Relaxed surfaces of SnP2Se3S3 (R3)

Miller indices refer to the conventional cell with roughly a = 6.3 Å, c = 21.2 Å. A slab's termination, or an adsorbate's site, needn't be the most stable one. Unless it was free, the lattice is the bulk crystal's, which may come from another functional.

A (0001) slab (4 P, 6 S, 6 Se and 2 Sn atoms), relaxed in r2SCAN+rVV10 with the first 8 atoms held:
18
Lattice="6.2014 0 0 -3.1007 5.3706 0 0 0 24.2815" pbc="T T F"
P 3.101 1.79 9.929
Se 1.003 1.822 10.525
Se -2.025 3.591 10.525
Se 1.022 5.329 10.525
S -0.882 1.749 13.757
S 2.027 3.733 13.757
S -1.145 5.26 13.757
P 0 0 14.314
S 2.023 0.164 7.137
S 5.048 1.67 7.137
S 2.231 3.537 7.137
P 3.101 1.79 7.704
Sn 0 0 8.775
Sn 0 3.58 15.395
P 0 0 16.545
Se 4.106 0.013 17.143
Se 1.059 1.808 17.143
Se 4.137 3.55 17.143
